Relaxed crystal structures

Cs12Zn5GeSe12 (P1), relaxed in r2SCAN+rVV10:
{"group": "P1", "cell": {"a": 7.42, "b": 8.893, "c": 20.2, "alpha": 65.33, "beta": 86.07, "gamma": 64.15}, "sites": [["Ge", "1a", 0.7276, 0.2231, 0.9464], ["Zn", "1a", 0.093, 0.9454, 0.1832], ["Zn", "1a", 0.0453, 0.9778, 0.34], ["Zn", "1a", 0.011, -0.0098, 0.5036], ["Zn", "1a", -0.0285, 0.0188, 0.6636], ["Zn", "1a", -0.0881, 1.0664, 0.8211], ["Se", "1a", 0.0015, 0.2497, 0.8688], ["Se", "1a", 0.7789, 0.9281, 0.936], ["Se", "1a", 0.8016, 0.1734, 0.0702], ["Se", "1a", 0.3667, 0.75, 0.1415], ["Se", "1a", 0.1384, 0.1601, 0.2235], ["Se", "1a", 0.9747, 0.781, 0.2966], ["Se", "1a", 0.762, 0.1666, 0.391], ["Se", "1a", 0.2932, 0.7971, 0.457], ["Se", "1a", 0.0721, 0.1936, 0.5461], ["Se", "1a", 0.921, 0.809, 0.6246], ["Se", "1a", 0.6824, 0.2304, 0.7027], ["Se", "1a", 0.2048, 0.8612, 0.7815], ["Cs", "1a", 0.3537, 0.4112, 0.8079], ["Cs", "1a", 0.3666, 0.7508, 0.9695], ["Cs", "1a", 0.5822, 0.2616, 0.213], ["Cs", "1a", 0.5426, 0.6754, 0.3137], ["Cs", "1a", 0.519, 0.2987, 0.5266], ["Cs", "1a", 0.4711, 0.7369, 0.6308], ["Cs", "1a", 0.2646, 0.2122, 0.0349], ["Cs", "1a", 0.8921, 0.6898, 0.1345], ["Cs", "1a", 0.2115, 0.281, 0.3646], ["Cs", "1a", 0.8307, 0.7011, 0.4723], ["Cs", "1a", 0.1342, 0.322, 0.6792], ["Cs", "1a", 0.7402, 0.7565, 0.8054]]}

Cs7Zn12GaSe16 (P1), relaxed in r2SCAN+rVV10:
{"group": "P1", "cell": {"a": 11.935, "b": 11.68, "c": 9.726, "alpha": 53.06, "beta": 72.14, "gamma": 89.81}, "sites": [["Ga", "1a", 0.1099, 0.091, 0.1174], ["Cs", "1a", 0.6161, 0.1193, 0.0015], ["Cs", "1a", 0.3785, 0.8837, -0.0009], ["Cs", "1a", 0.8962, 0.8907, 0.0035], ["Cs", "1a", 0.1343, 0.6196, 0.0047], ["Cs", "1a", 0.6343, 0.6215, 0.0003], ["Cs", "1a", 0.3685, 0.3822, -0.0048], ["Cs", "1a", 0.8698, 0.3739, -0.0037], ["Zn", "1a", 0.8707, 0.97, 0.5121], ["Zn", "1a", 0.3727, 0.9842, 0.499], ["Zn", "1a", 0.8757, 0.521, 0.4987], ["Zn", "1a", 0.3753, 0.5218, 0.5014], ["Zn", "1a", 0.8699, 0.2515, 0.4979], ["Zn", "1a", 0.3741, 0.2528, 0.5012], ["Zn", "1a", 0.1224, 0.016, 0.5134], ["Zn", "1a", 0.6238, 0.022, 0.4995], ["Zn", "1a", 0.1259, 0.4739, 0.5055], ["Zn", "1a", 0.625, 0.4775, 0.4995], ["Zn", "1a", 0.1222, 0.7421, 0.5103], ["Zn", "1a", 0.625, 0.7494, 0.4994], ["Se", "1a", 0.0379, 0.2098, 0.3033], ["Se", "1a", 0.5348, 0.2171, 0.304], ["Se", "1a", 0.3126, 0.482, 0.3029], ["Se", "1a", 0.8124, 0.4822, 0.299], ["Se", "1a", 0.0608, 0.7159, 0.3098], ["Se", "1a", 0.5622, 0.7167, 0.3037], ["Se", "1a", 0.2795, 0.979, 0.3033], ["Se", "1a", 0.787, 0.9771, 0.3096], ["Se", "1a", 0.2145, 0.0236, 0.6964], ["Se", "1a", 0.7138, 0.0213, 0.695], ["Se", "1a", 0.9394, 0.2838, 0.6881], ["Se", "1a", 0.4382, 0.2845, 0.6963], ["Se", "1a", 0.1876, 0.5146, 0.702], ["Se", "1a", 0.689, 0.5204, 0.6944], ["Se", "1a", 0.9639, 0.7809, 0.7038], ["Se", "1a", 0.4626, 0.7868, 0.69]]}

Cs7Zn12InSe16 (P1), relaxed in r2SCAN+rVV10:
{"group": "P1", "cell": {"a": 11.95, "b": 11.706, "c": 9.716, "alpha": 52.85, "beta": 72, "gamma": 89.85}, "sites": [["In", "1a", 0.1141, 0.113, 0.0605], ["Cs", "1a", 0.6159, 0.1191, 0.0021], ["Cs", "1a", 0.3802, 0.8829, 0.9986], ["Cs", "1a", 0.893, 0.8877, 0.0019], ["Cs", "1a", 0.1343, 0.6202, 0.0038], ["Cs", "1a", 0.6346, 0.6221, 0.0002], ["Cs", "1a", 0.3684, 0.3816, 0.999], ["Cs", "1a", 0.8667, 0.3769, 0.9974], ["Zn", "1a", 0.8733, 0.9732, 0.5076], ["Zn", "1a", 0.3735, 0.9829, 0.4988], ["Zn", "1a", 0.8757, 0.5212, 0.4992], ["Zn", "1a", 0.3745, 0.521, 0.5027], ["Zn", "1a", 0.8727, 0.2516, 0.4971], ["Zn", "1a", 0.3732, 0.2513, 0.503], ["Zn", "1a", 0.124, 0.0184, 0.5064], ["Zn", "1a", 0.6251, 0.0224, 0.4995], ["Zn", "1a", 0.1256, 0.4753, 0.5043], ["Zn", "1a", 0.6237, 0.4768, 0.5023], ["Zn", "1a", 0.1228, 0.7444, 0.5081], ["Zn", "1a", 0.6257, 0.7501, 0.499], ["Se", "1a", 0.0378, 0.213, 0.3009], ["Se", "1a", 0.5354, 0.2173, 0.3053], ["Se", "1a", 0.3129, 0.4818, 0.3038], ["Se", "1a", 0.8114, 0.4812, 0.3022], ["Se", "1a", 0.0614, 0.7171, 0.3082], ["Se", "1a", 0.5616, 0.7159, 0.3052], ["Se", "1a", 0.2822, 0.9785, 0.3038], ["Se", "1a", 0.7882, 0.9786, 0.3067], ["Se", "1a", 0.2135, 0.0226, 0.6957], ["Se", "1a", 0.7148, 0.0212, 0.695], ["Se", "1a", 0.9393, 0.2838, 0.6903], ["Se", "1a", 0.4355, 0.2827, 0.7002], ["Se", "1a", 0.1862, 0.5132, 0.704], ["Se", "1a", 0.6885, 0.5204, 0.6953], ["Se", "1a", 0.9641, 0.7817, 0.7022], ["Se", "1a", 0.4639, 0.7866, 0.6911]]}

K7Zn4InSe8 (Pm), relaxed in r2SCAN:
{"group": "Pm", "cell": {"a": 6.89, "b": 6.434, "c": 13.23, "beta": 90.63}, "sites": [["K", "1a", 0, 0, 0], ["K", "1a", 0.1401, 0, 0.4992], ["K", "1a", 0.4744, 0, 0.2092], ["K", "1a", 0.6461, 0, 0.714], ["K", "1b", 0.49, 0.5, 0.503], ["K", "1b", 0.6454, 0.5, 0.0048], ["K", "1b", 0.9942, 0.5, 0.7121], ["Zn", "2c", 0.3218, 0.2506, 0.8554], ["Zn", "2c", 0.8076, 0.2495, 0.3551], ["In", "1b", 0.1346, 0.5, 0.224], ["Se", "1a", 0.1307, 0, 0.7496], ["Se", "1a", 0.5146, 0, 0.9596], ["Se", "1a", 0.6242, 0, 0.4613], ["Se", "1a", 0.9969, 0, 0.2509], ["Se", "1b", 0.0089, 0.5, 0.4568], ["Se", "1b", 0.1312, 0.5, 0.958], ["Se", "1b", 0.514, 0.5, 0.7519], ["Se", "1b", 0.6067, 0.5, 0.2558]]}

Zn4GaAl5Se12 (P1), relaxed in r2SCAN:
{"group": "P1", "cell": {"a": 8.727, "b": 8.765, "c": 8.763, "alpha": 107.45, "beta": 107.25, "gamma": 107.84}, "sites": [["Ga", "1a", 1.0384, 0.9244, 0.8747], ["Zn", "1a", 0.9397, 0.4816, 0.3227], ["Zn", "1a", 0.3235, 0.9272, 0.4807], ["Zn", "1a", 0.4794, 0.327, 0.9463], ["Zn", "1a", 0.6162, 0.7086, 0.4024], ["Al", "1a", 0.4063, 0.63, 0.7083], ["Al", "1a", 0.7043, 0.4026, 0.6273], ["Al", "1a", 0.1776, 0.5591, 0.0318], ["Al", "1a", 0.019, 0.1804, 0.5607], ["Al", "1a", 0.5731, 0.0339, 0.1886], ["Se", "1a", 0.8476, 0.624, 0.5467], ["Se", "1a", 0.6945, 0.2208, 0.0682], ["Se", "1a", 0.5513, 0.8585, 0.6407], ["Se", "1a", 0.3672, 0.4447, 0.154], ["Se", "1a", 0.2146, 0.0695, 0.6929], ["Se", "1a", 0.0631, 0.6968, 0.216], ["Se", "1a", 0.9173, 0.3068, 0.7754], ["Se", "1a", 0.7772, 0.925, 0.3063], ["Se", "1a", 0.6273, 0.5481, 0.8522], ["Se", "1a", 0.4513, 0.1532, 0.3799], ["Se", "1a", 0.3122, 0.7749, 0.9304], ["Se", "1a", 0.1582, 0.3807, 0.4575]]}

Cs7Zn12InSe16 (Cm), relaxed in r2SCAN+rVV10:
{"group": "Cm", "cell": {"a": 13.172, "b": 14.237, "c": 11.965, "beta": 117.18}, "sites": [["Cs", "2a", 0, 0, 0], ["Cs", "2a", 0.0005, 0, 0.4988], ["Cs", "2a", 0.2385, 0, 0.8548], ["Cs", "2a", 0.2474, 0, 0.352], ["Cs", "2a", 0.5029, 0, 0.2328], ["Cs", "2a", 0.7337, 0, 0.6257], ["Cs", "2a", 0.7403, 0, 0.1137], ["Zn", "4b", 0.1203, 0.2509, 0.924], ["Zn", "4b", 0.1244, 0.2477, 0.4244], ["Zn", "4b", 0.3502, 0.2494, 0.7895], ["Zn", "4b", 0.3525, 0.2509, 0.291], ["Zn", "4b", 0.3918, 0.2484, 0.0585], ["Zn", "4b", 0.3968, 0.2504, 0.5638], ["In", "2a", 0.4684, 0, 0.7305], ["Se", "4b", 0.2519, 0.3462, 0.8772], ["Se", "4b", 0.2528, 0.1534, 0.1041], ["Se", "4b", 0.2551, 0.3474, 0.3815], ["Se", "4b", 0.2596, 0.1473, 0.6054], ["Se", "4b", 0.4892, 0.1485, 0.9682], ["Se", "4b", 0.4887, 0.3492, 0.749], ["Se", "4b", 0.491, 0.3476, 0.2453], ["Se", "4b", 0.4942, 0.1552, 0.4742]]}

Zn4GaAl5Se12 (P1), relaxed in r2SCAN+rVV10:
{"group": "P1", "cell": {"a": 8.78, "b": 8.624, "c": 8.658, "alpha": 107.51, "beta": 107.74, "gamma": 107.05}, "sites": [["Ga", "1a", 0.8854, 0.0696, 0.9378], ["Zn", "1a", 0.9545, 0.5033, 0.3423], ["Zn", "1a", 0.184, 0.5725, 0.026], ["Zn", "1a", 0.0186, 0.175, 0.5555], ["Zn", "1a", 0.5596, 0.008, 0.174], ["Al", "1a", 0.3247, 0.9464, 0.4825], ["Al", "1a", 0.4858, 0.327, 0.942], ["Al", "1a", 0.6321, 0.7033, 0.3933], ["Al", "1a", 0.385, 0.6177, 0.7046], ["Al", "1a", 0.7063, 0.3961, 0.6299], ["Se", "1a", 0.8519, 0.634, 0.5645], ["Se", "1a", 0.7017, 0.2356, 0.0812], ["Se", "1a", 0.5406, 0.8433, 0.6199], ["Se", "1a", 0.3791, 0.4437, 0.1535], ["Se", "1a", 0.2314, 0.0705, 0.705], ["Se", "1a", 0.074, 0.7138, 0.2285], ["Se", "1a", 0.9199, 0.3056, 0.7775], ["Se", "1a", 0.7763, 0.908, 0.299], ["Se", "1a", 0.6261, 0.5517, 0.8552], ["Se", "1a", 0.4507, 0.1556, 0.3791], ["Se", "1a", 0.2977, 0.776, 0.9083], ["Se", "1a", 0.154, 0.3729, 0.441]]}

CsZn4Ga5Se12 (P1), relaxed in r2SCAN+rVV10:
{"group": "P1", "cell": {"a": 8.778, "b": 8.66, "c": 8.698, "alpha": 107.46, "beta": 107.68, "gamma": 107.06}, "sites": [["Cs", "1a", 0.0008, 0.0033, 0.0045], ["Zn", "1a", 0.944, 0.4941, 0.3327], ["Zn", "1a", 0.1771, 0.5651, 0.017], ["Zn", "1a", 0.0154, 0.1804, 0.5607], ["Zn", "1a", 0.5629, 0.0146, 0.1739], ["Ga", "1a", 0.3289, 0.9421, 0.4852], ["Ga", "1a", 0.4905, 0.3262, 0.9445], ["Ga", "1a", 0.6276, 0.7039, 0.3933], ["Ga", "1a", 0.3853, 0.6196, 0.7015], ["Ga", "1a", 0.7092, 0.3937, 0.629], ["Se", "1a", 0.8513, 0.6318, 0.5592], ["Se", "1a", 0.7039, 0.2298, 0.074], ["Se", "1a", 0.5496, 0.8493, 0.6279], ["Se", "1a", 0.3763, 0.4433, 0.1507], ["Se", "1a", 0.2306, 0.0734, 0.7033], ["Se", "1a", 0.0759, 0.7099, 0.229], ["Se", "1a", 0.9147, 0.2995, 0.7797], ["Se", "1a", 0.7763, 0.9114, 0.301], ["Se", "1a", 0.6266, 0.5517, 0.8537], ["Se", "1a", 0.4489, 0.1533, 0.3781], ["Se", "1a", 0.2997, 0.7765, 0.9114], ["Se", "1a", 0.1503, 0.3736, 0.4418]]}

Cs7Zn12InSe16 (Cm), relaxed in HSE06:
{"group": "Cm", "cell": {"a": 13.36, "b": 14.504, "c": 12.175, "beta": 117.25}, "sites": [["Cs", "2a", 0, 0, 0], ["Cs", "2a", -0.001, 0, 0.4987], ["Cs", "2a", 0.239, 0, 0.8576], ["Cs", "2a", 0.2487, 0, 0.3527], ["Cs", "2a", 0.5041, 0, 0.234], ["Cs", "2a", 0.7323, 0, 0.6288], ["Cs", "2a", 0.7404, 0, 0.1111], ["Zn", "4b", 0.1215, 0.2512, 0.9248], ["Zn", "4b", 0.1244, 0.2475, 0.4243], ["Zn", "4b", 0.3511, 0.2484, 0.7903], ["Zn", "4b", 0.3522, 0.2509, 0.2909], ["Zn", "4b", 0.394, 0.2481, 0.0602], ["Zn", "4b", 0.3984, 0.25, 0.5649], ["In", "2a", 0.4606, 0, 0.7283], ["Se", "4b", 0.2554, 0.3435, 0.8804], ["Se", "4b", 0.2549, 0.1552, 0.1041], ["Se", "4b", 0.2571, 0.3449, 0.3845], ["Se", "4b", 0.2612, 0.1488, 0.6053], ["Se", "4b", 0.4894, 0.1502, 0.9679], ["Se", "4b", 0.4883, 0.3466, 0.7504], ["Se", "4b", 0.4901, 0.3461, 0.2466], ["Se", "4b", 0.4935, 0.1572, 0.4721]]}

Cs7Zn12InSe16 (P1), relaxed in r2SCAN+rVV10:
{"group": "P1", "cell": {"a": 12.062, "b": 13.161, "c": 9.795, "alpha": 47.74, "beta": 71.88, "gamma": 62.64}, "sites": [["Zn", "1a", 0.07, 0.02, 0.182], ["Cs", "1a", 0.5586, 0.0078, 0.1937], ["Cs", "1a", 0.9631, 0.7776, 0.201], ["Cs", "1a", 0.4355, 0.7704, 0.2038], ["Cs", "1a", 0.8297, 0.5068, 0.2069], ["Cs", "1a", 0.3354, 0.499, 0.2077], ["Cs", "1a", 0.1811, 0.2559, 0.1955], ["Cs", "1a", 0.6967, 0.259, 0.1966], ["In", "1a", 0.9005, 0.8603, 0.6869], ["Zn", "1a", 0.3944, 0.8587, 0.705], ["Zn", "1a", 0.6205, 0.4087, 0.6985], ["Zn", "1a", 0.1223, 0.4043, 0.7017], ["Zn", "1a", 0.7548, 0.1419, 0.6988], ["Zn", "1a", 0.2545, 0.1363, 0.6991], ["Zn", "1a", 0.131, -0.0911, 0.6984], ["Zn", "1a", 0.6103, -0.092, 0.7023], ["Zn", "1a", 0.8954, 0.3601, 0.7044], ["Zn", "1a", 0.3935, 0.3626, 0.6984], ["Zn", "1a", 0.2642, 0.6332, 0.6956], ["Zn", "1a", 0.753, 0.6273, 0.7084], ["Se", "1a", 0.9396, 0.1022, 0.5107], ["Se", "1a", 0.4317, 0.1006, 0.5031], ["Se", "1a", 0.0785, 0.365, 0.5049], ["Se", "1a", 0.5798, 0.3664, 0.502], ["Se", "1a", 0.7108, 0.6006, 0.5065], ["Se", "1a", 0.2115, 0.5976, 0.5112], ["Se", "1a", 0.3062, 0.8609, 0.5099], ["Se", "1a", 0.7896, 0.8656, 0.499], ["Se", "1a", 0.214, -0.0946, 0.8958], ["Se", "1a", 0.709, -0.0896, 0.8863], ["Se", "1a", 0.8002, 0.1728, 0.8925], ["Se", "1a", 0.305, 0.1699, 0.8894], ["Se", "1a", 0.9348, 0.4081, 0.8926], ["Se", "1a", 0.4361, 0.4042, 0.8951], ["Se", "1a", 0.0888, 0.6634, 0.9016], ["Se", "1a", 0.5793, 0.6671, 0.9015]]}

Cs7Zn12InSe16 (P1), relaxed in r2SCAN+rVV10:
{"group": "P1", "cell": {"a": 11.778, "b": 13.068, "c": 9.784, "alpha": 48, "beta": 72.43, "gamma": 63.4}, "sites": [["In", "1a", 0.0321, 0.1082, 0.1006], ["Cs", "1a", 0.5592, 0.1158, 0.0099], ["Cs", "1a", 0.9472, 0.8932, -0.0114], ["Cs", "1a", 0.4304, 0.8851, -0.003], ["Cs", "1a", 0.8186, 0.6338, -0.007], ["Cs", "1a", 0.3256, 0.6197, 0.0021], ["Cs", "1a", 0.183, 0.3737, 0.0058], ["Cs", "1a", 0.6836, 0.3768, -0.0022], ["Zn", "1a", 0.9894, 0.7695, 0.5057], ["Zn", "1a", 0.384, 0.9814, 0.4975], ["Zn", "1a", 0.6211, 0.5135, 0.498], ["Zn", "1a", 0.1213, 0.5072, 0.5025], ["Zn", "1a", 0.7524, 0.2378, 0.5007], ["Zn", "1a", 0.253, 0.2434, 0.5018], ["Zn", "1a", 0.0988, 0.025, 0.4936], ["Zn", "1a", 0.6309, 0.0157, 0.517], ["Zn", "1a", 0.8894, 0.4819, 0.486], ["Zn", "1a", 0.3922, 0.4595, 0.5213], ["Zn", "1a", 0.267, 0.7418, 0.5145], ["Zn", "1a", 0.7353, 0.7553, 0.4908], ["Se", "1a", 0.9292, 0.2363, 0.2862], ["Se", "1a", 0.4393, 0.2081, 0.3151], ["Se", "1a", 0.0783, 0.4796, 0.2995], ["Se", "1a", 0.5665, 0.4773, 0.3074], ["Se", "1a", 0.7044, 0.7148, 0.3], ["Se", "1a", 0.1879, 0.7229, 0.3195], ["Se", "1a", 0.2943, 0.9792, 0.3018], ["Se", "1a", 0.805, 0.9718, 0.3124], ["Se", "1a", 0.1985, 0.021, 0.6855], ["Se", "1a", 0.6914, 0.0249, 0.717], ["Se", "1a", 0.8044, 0.2867, 0.6854], ["Se", "1a", 0.2915, 0.2782, 0.7035], ["Se", "1a", 0.9305, 0.5386, 0.6859], ["Se", "1a", 0.4371, 0.5128, 0.6996], ["Se", "1a", 0.0749, 0.7775, 0.6944], ["Se", "1a", 0.5706, 0.7851, 0.6922]]}
